Relaxed structures: GaAs0.75Sb0.25/In0.25Al0.25Ga0.5As0.9375Sb0.0625 on GaAs(001)

Each layer is strained to the substrate's lattice, and an alloy is one quasirandom cell.

A superlattice of the two layers (Al6As41Ga36In6Sb7), relaxed in r2SCAN:
96
Lattice="7.9917 0 0 0 7.9917 0 0 0 35.3744" pbc="T T T"
Ga 0.067 3.974 0.591
Ga 7.986 0.026 0.697
Ga 3.922 4.001 0.687
Ga 4.001 7.989 0.78
As 1.968 0.016 2.139
As 1.961 3.974 2.116
As 6.025 0.026 2.193
Sb 6.025 3.99 2.183
Ga 1.92 5.988 3.501
Ga 1.985 1.996 3.589
Ga 6.001 1.923 3.743
Ga 6.11 6.092 3.67
As 0.053 1.982 5.099
As 3.938 1.979 5.091
As 0.078 6.008 5.095
Sb 3.956 6 5.087
Ga 0.107 0 6.533
Ga 0.088 3.993 6.513
Ga 3.884 0.083 6.611
Ga 3.901 3.9 6.594
As 1.974 0.012 8.081
Sb 6.011 0.013 8.083
As 1.974 3.98 8.075
Sb 6.011 3.978 8.085
Ga 1.977 1.984 9.514
Ga 1.991 6.004 9.501
Ga 6.015 1.996 9.718
Ga 5.997 5.991 9.693
As 0.062 1.982 11.037
As 3.939 1.981 11.001
As 0.054 6.006 11.038
As 3.938 6.008 11.005
Ga 0.109 3.98 12.422
Ga 3.884 3.994 12.386
Ga 0.031 0.015 12.49
Ga 3.968 0 12.459
As 2.013 0.014 13.923
As 5.982 0.027 13.878
As 2.012 3.972 13.931
Sb 5.977 3.981 13.893
Ga 1.968 5.996 15.302
Ga 5.948 1.909 15.449
Ga 2.038 1.983 15.393
Ga 6.04 6.097 15.356
As 0.012 1.965 16.746
As 0.021 6.021 16.733
As 3.979 1.953 16.942
Sb 3.986 6.032 16.929
In 0.004 3.996 18.345
Ga 3.998 3.912 18.407
In 0.026 7.986 18.416
Al 3.987 0.092 18.535
As 2.087 3.985 19.912
As 5.911 3.965 19.896
As 2.069 0.009 20.02
As 5.938 0.009 19.996
Ga 5.952 5.936 21.341
Ga 2.031 2.032 21.379
Al 5.981 2.033 21.372
Ga 2.051 5.957 21.376
As 0.01 2.12 22.732
As 7.984 5.877 22.72
As 4.004 2.024 22.818
As 4.018 5.969 22.844
Ga 4.045 0.013 24.203
In 7.931 0.003 24.212
Ga 0.021 3.993 24.293
Ga 3.987 3.983 24.289
As 5.985 3.911 25.678
As 5.879 0.104 25.767
As 2.021 3.989 25.77
Sb 2.097 7.985 25.872
Al 5.929 2.036 27.24
In 5.932 5.974 27.245
Ga 2.058 5.871 27.339
Al 2.042 2.123 27.352
As 7.953 2.032 28.597
As 0.071 5.962 28.697
As 4.015 2.046 28.824
As 3.927 5.956 28.912
In 0.009 0.028 30.245
Al 3.986 0.02 30.255
Ga 3.997 3.986 30.348
In 7.979 3.97 30.319
As 2.095 0.02 31.78
As 5.895 0.001 31.78
As 2.081 3.979 31.855
As 5.9 3.993 31.861
Ga 2.048 1.966 33.239
Al 5.954 1.976 33.228
Ga 2.028 6.027 33.21
Ga 5.959 6.011 33.237
As 0.006 1.967 34.579
As 0.009 6.025 34.613
As 4.001 1.972 34.703
As 3.981 6.022 34.688
